Relaxed structures from a DFT study of one Li atom on free-standing graphene with a divacancy rebuilt as three pentagons and three heptagons

They can include metastable forms and reference structures, such as a clean host or a free molecule. Learned potentials proposed many of the starting structures, and made any amorphous part.

A slab (C70Li), relaxed in r2SCAN+rVV10:
71
Lattice="14.7285 0 0 -7.3642 12.7552 0 0 0 14" pbc="T T F"
C -0.011 0.022 6.207
C 1.487 0.025 6.226
C 3.749 0.698 6.241
C 6.208 0.708 6.241
C 8.701 0.711 6.235
C 11.248 0.722 6.229
C 2.422 1.207 6.239
C -0.743 1.303 6.221
C 4.961 1.408 6.241
C 7.442 1.414 6.237
C 9.947 1.42 6.23
C 12.465 1.505 6.222
C -0.173 2.7 6.222
C 2.36 2.663 6.235
C 4.903 2.808 6.237
C 7.386 2.832 6.233
C 9.843 2.847 6.225
C 12.246 2.901 6.219
C 1.118 3.376 6.227
C 3.612 3.432 6.235
C 6.132 3.528 6.233
C -1.276 3.597 6.218
C 8.602 3.554 6.227
C 11.026 3.598 6.22
C 1.161 4.846 6.226
C 3.625 4.865 6.231
C 6.12 4.943 6.229
C -1.266 5 6.219
C 8.579 4.982 6.224
C 11.01 5.024 6.219
C 2.396 5.574 6.229
C 4.863 5.605 6.23
C -2.496 5.731 6.219
C -0.024 5.652 6.223
C 7.345 5.677 6.226
C 9.779 5.741 6.221
C 2.418 7.017 6.231
C 4.868 7.025 6.23
C -0.015 7.076 6.226
C 7.338 7.103 6.224
C -2.5 7.152 6.222
C 9.762 7.181 6.221
C 3.644 7.733 6.232
C -1.244 7.814 6.226
C 1.216 7.775 6.231
C 6.096 7.756 6.228
C -3.737 7.89 6.222
C 8.524 7.906 6.223
C -1.225 9.229 6.231
C 1.241 9.203 6.235
C 3.662 9.161 6.234
C 6.086 9.162 6.229
C -3.744 9.323 6.226
C 8.482 9.374 6.213
C 0.023 9.924 6.235
C 2.479 9.911 6.236
C 4.882 9.86 6.233
C -2.458 9.951 6.232
C -4.998 10.097 6.214
C 7.188 10.053 6.212
C 0.081 11.343 6.238
C 2.587 11.341 6.237
C 5.101 11.258 6.237
C -2.399 11.351 6.239
C 6.606 11.477 6.226
C -4.932 11.553 6.219
C 1.337 12.048 6.238
C 3.879 12.038 6.236
C -3.612 12.063 6.24
C -1.156 12.051 6.241
Li 8.224 11.223 7.793

A slab (C70Li), relaxed in r2SCAN+rVV10:
71
Lattice="14.7285 0 0 -7.3642 12.7552 0 0 0 14" pbc="T T F"
C 3.739 0.67 6.236
C 6.196 0.685 6.238
C 8.689 0.688 6.236
C 11.233 0.698 6.235
C 2.412 1.176 6.216
C 13.961 1.265 6.226
C 4.951 1.383 6.236
C 7.43 1.391 6.236
C 9.935 1.397 6.237
C 12.451 1.48 6.238
C 2.354 2.643 6.215
C -0.19 2.679 6.214
C 4.894 2.784 6.229
C 7.375 2.81 6.232
C 9.831 2.825 6.236
C 12.233 2.878 6.236
C 1.109 3.362 6.214
C 3.604 3.411 6.224
C 6.123 3.506 6.227
C 8.591 3.532 6.233
C -1.292 3.575 6.233
C 11.012 3.576 6.237
C 1.149 4.829 6.223
C 3.615 4.846 6.218
C 6.11 4.922 6.221
C -1.28 4.981 6.232
C 8.567 4.961 6.228
C 10.997 5.003 6.234
C -0.039 5.632 6.226
C 2.386 5.555 6.218
C 4.852 5.584 6.216
C -2.508 5.71 6.233
C 7.334 5.656 6.222
C 9.767 5.721 6.23
C 2.407 6.996 6.216
C 4.857 7.004 6.211
C -2.513 7.132 6.231
C -0.027 7.057 6.225
C 7.328 7.084 6.217
C 9.748 7.161 6.228
C 3.634 7.71 6.212
C 6.086 7.736 6.211
C -1.257 7.794 6.23
C 1.205 7.753 6.221
C -3.752 7.87 6.231
C 8.512 7.889 6.223
C 3.654 9.14 6.213
C 6.079 9.139 6.211
C -1.239 9.208 6.232
C 1.229 9.181 6.224
C -3.761 9.304 6.234
C 8.467 9.36 6.224
C 4.872 9.836 6.212
C -2.472 9.928 6.236
C 0.01 9.902 6.23
C 2.468 9.89 6.22
C 7.181 10.03 6.216
C -5.015 10.079 6.233
C 5.093 11.235 6.218
C -2.412 11.327 6.239
C 0.068 11.321 6.235
C 2.574 11.318 6.227
C 6.604 11.441 6.218
C -4.946 11.524 6.237
C -3.627 12.035 6.238
C -1.168 12.027 6.239
C 1.325 12.024 6.233
C 3.87 12.014 6.227
C -5.888 12.725 6.226
C 7.341 12.718 6.206
Li 0.871 1.511 7.794

A slab (C70Li), relaxed in r2SCAN+rVV10:
71
Lattice="14.7285 0 0 -7.3642 12.7552 0 0 0 14" pbc="T T F"
C 0.013 0.025 6.114
C 1.488 0.015 6.117
C 3.748 0.696 6.123
C 6.208 0.706 6.124
C 8.7 0.71 6.12
C 11.246 0.721 6.115
C 2.422 1.206 6.118
C -0.733 1.298 6.114
C 4.959 1.404 6.121
C 7.441 1.413 6.12
C 9.947 1.419 6.116
C 12.472 1.501 6.115
C -0.169 2.702 6.112
C 2.36 2.656 6.112
C 4.903 2.807 6.114
C 7.386 2.83 6.114
C 9.845 2.846 6.113
C 12.25 2.897 6.114
C 1.118 3.373 6.11
C 3.614 3.431 6.11
C 6.133 3.524 6.111
C -1.274 3.595 6.112
C 8.602 3.553 6.111
C 11.029 3.595 6.112
C 1.162 4.846 6.108
C 3.625 4.862 6.105
C 6.122 4.941 6.105
C -1.266 4.998 6.11
C 8.581 4.981 6.107
C 11.011 5.023 6.11
C 2.395 5.572 6.106
C 4.864 5.601 6.104
C -2.495 5.731 6.111
C -0.023 5.651 6.109
C 7.347 5.675 6.104
C 9.781 5.74 6.108
C 2.417 7.014 6.106
C 4.87 7.022 6.104
C -0.017 7.075 6.111
C 7.339 7.101 6.103
C -2.499 7.152 6.112
C 9.764 7.181 6.109
C 3.643 7.73 6.106
C 6.098 7.745 6.106
C -1.244 7.813 6.114
C 1.216 7.773 6.11
C -3.738 7.891 6.113
C 8.527 7.913 6.107
C -1.227 9.228 6.118
C 1.239 9.202 6.113
C 3.656 9.155 6.111
C 6.093 9.159 6.106
C -3.747 9.325 6.116
C 8.492 9.376 6.111
C 0.021 9.923 6.119
C 2.477 9.908 6.113
C 4.883 9.857 6.108
C -2.46 9.95 6.121
C -5.001 10.102 6.115
C 7.196 10.059 6.103
C 0.078 11.342 6.123
C 2.587 11.342 6.117
C 5.111 11.263 6.107
C -2.403 11.35 6.126
C 6.621 11.47 6.113
C -4.939 11.552 6.12
C -1.158 12.049 6.126
C 1.334 12.048 6.121
C 3.871 12.043 6.116
C -3.618 12.059 6.125
Li 6.032 10.445 7.897
